Relaxed surfaces of HgIn4Te2Se (P2/m)

Miller indices refer to the conventional cell with roughly a = 7.3 Å, b = 4.4 Å, c = 7.7 Å, beta = 109.5°. A slab's termination, or an adsorbate's site, needn't be the most stable one. Unless it was free, the lattice is the bulk crystal's, which may come from another functional.

A (10-1) slab with HgIn2Te beyond the crystal's formula (Hg3In10Se2Te5), relaxed in r2SCAN+rVV10:
20
Lattice="4.2917 0 0 0 8.5579 0 0 0 26.6237" pbc="T T F"
In 2.146 6.546 7.104
Hg 0 0.066 7.284
Te 0 4.298 7.323
In 2.146 2.168 7.531
Te 2.146 6.73 10.128
In 0 0.416 10.256
Se 2.146 2.462 10.332
In 0 4.492 10.362
Te 0 0.341 13.312
In 2.146 2.568 13.299
Hg 0 4.62 13.312
In 2.146 6.672 13.324
In 0 4.749 16.262
Se 2.146 6.778 16.292
In 0 0.267 16.367
Te 2.146 2.51 16.496
In 2.146 7.072 19.093
Hg 0 0.617 19.339
Te 0 4.942 19.301
In 2.146 2.694 19.52

A (10-1) slab with Hg4In4Te2 beyond the crystal's formula (Hg8In20Se4Te10), relaxed in r2SCAN+rVV10:
42
Lattice="4.2917 0 0 0 17.1159 0 0 0 38.4285" pbc="T T F"
Hg 0 3.196 10.486
In 2.146 11.183 13.036
In 2.146 2.639 13.141
Te 0 0.419 13.161
Hg 0 4.751 13.206
Te 0 8.959 13.196
Hg 0 13.268 13.159
In 2.146 15.379 13.282
In 2.146 6.827 13.365
Te 2.146 11.3 16.056
In 0 13.515 16.121
Se 2.146 15.531 16.109
In 0 0.465 16.221
Te 2.146 2.689 16.173
In 0 4.947 16.183
Se 2.146 7.015 16.187
In 0 9.043 16.262
In 2.146 15.754 19.07
Hg 0 0.682 19.214
In 2.146 7.178 19.161
Hg 0 9.24 19.214
Te 0 13.528 19.17
Te 0 4.952 19.259
In 2.146 11.303 19.267
In 2.146 2.726 19.358
In 0 0.9 22.207
In 0 9.438 22.166
Se 2.146 11.466 22.242
In 0 13.533 22.245
Se 2.146 2.949 22.32
In 0 4.965 22.308
Te 2.146 15.792 22.255
Te 2.146 7.18 22.373
In 2.146 3.102 25.146
In 2.146 11.654 25.063
Te 0 9.522 25.232
Hg 0 13.729 25.222
Te 0 0.946 25.268
Hg 0 5.213 25.27
In 2.146 15.841 25.287
In 2.146 7.298 25.392
Hg 0 15.285 27.943

A (10-1) slab with In4Te2 beyond the crystal's formula (Hg4In20Se4Te10), relaxed in r2SCAN+rVV10:
38
Lattice="4.2917 0 0 0 17.1159 0 0 0 26.6237" pbc="T T F"
In 2.146 6.656 7.084
In 2.146 14.938 7.074
Te 0 4.325 7.344
Hg 0 17.111 7.28
Te 0 12.731 7.379
In 2.146 2.182 7.502
In 2.146 10.417 7.682
In 0 9.024 10.042
Te 2.146 15.351 10.093
Te 2.146 6.739 10.17
In 0 0.416 10.323
Se 2.146 2.395 10.319
In 0 4.497 10.334
In 0 13.061 10.342
Se 2.146 11.146 10.48
In 2.146 2.549 13.331
Hg 0 4.62 13.312
In 2.146 6.691 13.293
Te 0 8.905 13.262
In 2.146 11.127 13.334
Hg 0 13.178 13.312
In 2.146 15.229 13.29
Te 0 0.335 13.362
Se 2.146 15.21 16.143
In 0 4.743 16.289
Se 2.146 6.846 16.304
In 0 8.824 16.301
In 0 13.296 16.282
Te 2.146 2.501 16.453
Te 2.146 11.005 16.53
In 0 0.216 16.581
In 2.146 15.939 18.942
In 2.146 7.058 19.122
Te 0 13.625 19.244
Te 0 4.915 19.279
Hg 0 9.245 19.344
In 2.146 2.584 19.539
In 2.146 11.418 19.55

A (10-1) slab with Hg3In2Te beyond the crystal's formula (Hg4In6SeTe3), relaxed in r2SCAN+rVV10:
14
Lattice="4.2917 0 0 0 8.5579 0 0 0 32.4064" pbc="T T F"
Hg 0 5.846 10.566
Te 0 0.262 13.074
In 2.146 2.489 13.138
Hg 0 4.535 13.329
In 2.146 6.657 13.349
In 0 0.395 16.111
Te 2.146 2.651 16.203
Se 2.146 6.93 16.203
In 0 4.908 16.295
Hg 0 0.767 19.077
In 2.146 7.203 19.057
In 2.146 2.813 19.268
Te 0 5.041 19.333
Hg 0 8.014 21.84

A (10-1) slab with HgIn6Se2Te beyond the crystal's formula (Hg2In10Se3Te3), relaxed in r2SCAN+rVV10:
18
Lattice="4.2917 0 0 0 8.5579 0 0 0 26.5733" pbc="T T F"
In 0 3.914 7.198
Se 2.146 5.938 7.167
In 0 7.93 7.298
In 2.146 6.446 10.02
Hg 0 8.464 10.275
In 2.146 2.022 10.449
Te 0 4.257 10.379
In 0 0.235 13.169
Se 2.146 2.31 13.287
Te 2.146 6.589 13.287
In 0 4.385 13.404
In 2.146 2.598 16.124
Te 0 0.363 16.194
Hg 0 4.714 16.298
In 2.146 6.732 16.553
In 0 5.248 19.276
In 0 0.707 19.376
Se 2.146 7.24 19.407
